Relaxed surfaces of Cs5SiBiAs2 (Pnma)

Miller indices refer to the conventional cell with roughly a = 16.9 Å, b = 5.9 Å, c = 15.7 Å. A slab's termination, or an adsorbate's site, needn't be the most stable one. Unless it was free, the lattice is the bulk crystal's, which may come from another functional.

A (001) slab (8 As, 4 Bi, 20 Cs and 4 Si atoms), relaxed in r2SCAN with the first 18 atoms held:
36
Lattice="5.9234 0 0 0 16.9174 0 0 0 32.3408" pbc="T T F"
As 4.443 14.555 12.552
Cs 1.481 11.988 12.866
Cs 4.443 1.182 13.823
Si 1.481 3.49 13.912
Bi 1.481 6.148 13.949
Cs 4.443 8.92 14.273
Cs 1.481 15.738 14.553
As 1.481 2.338 15.889
Cs 4.443 13.047 16.06
Cs 4.443 4.589 16.281
As 1.481 10.796 16.452
Cs 1.481 7.28 17.788
Cs 4.443 0.461 18.067
Si 1.481 11.949 18.428
Bi 1.481 14.607 18.392
Cs 4.443 9.64 18.518
Cs 1.481 3.53 19.475
As 4.443 6.097 19.789
Cs 1.481 12.263 7.998
As 4.443 14.452 8.601
Cs 4.443 0.98 9.966
Cs 1.481 8.33 10.346
Cs 1.481 15.626 10.514
Bi 4.443 10.705 10.565
Si 4.443 13.382 10.575
Cs 4.443 4.876 11.643
As 1.481 2.39 11.89
As 1.481 10.848 20.451
Cs 4.443 13.335 20.698
Bi 4.443 2.246 21.776
Si 4.443 4.923 21.766
Cs 1.481 7.168 21.827
Cs 1.481 16.788 21.995
Cs 4.443 9.439 22.375
As 4.443 5.994 23.739
Cs 1.481 3.805 24.343

A (101) slab (8 As, 4 Bi, 20 Cs and 4 Si atoms), relaxed in r2SCAN with the first 16 atoms held:
36
Lattice="5.9234 0 0 0 23.1073 0 0 0 28.5548" pbc="T T F"
Cs 4.443 4.312 12.31
As 1.481 17.596 12.437
As 1.481 6.474 12.9
Si 1.481 19.78 13.128
As 4.443 11.882 13.195
Cs 1.481 2.087 13.384
Cs 1.481 14.136 13.92
Cs 4.443 22.197 14.114
Cs 1.481 9.967 14.441
Cs 4.443 18.029 14.635
Cs 4.443 6.971 15.171
Si 4.443 12.385 15.427
As 1.481 20.283 15.36
As 4.443 2.584 15.655
As 4.443 14.569 16.118
Cs 1.481 4.745 16.245
Cs 4.443 5.468 7.899
Bi 1.481 7.839 8.883
Cs 4.443 1.22 9.683
As 1.481 3.72 9.992
Cs 4.443 19.389 10.373
Cs 1.481 11.274 10.63
Si 1.481 5.919 10.658
Cs 4.443 8.39 11.41
Bi 1.481 21.753 11.375
Cs 4.443 15.448 11.866
Cs 1.481 16.716 16.689
Cs 1.481 0.667 17.145
Bi 4.443 10.411 17.18
Si 4.443 3.138 17.897
Cs 4.443 20.891 17.925
Cs 1.481 12.776 18.182
As 4.443 5.338 18.563
Cs 1.481 7.837 18.872
Bi 4.443 1.219 19.672
Cs 1.481 3.589 20.655
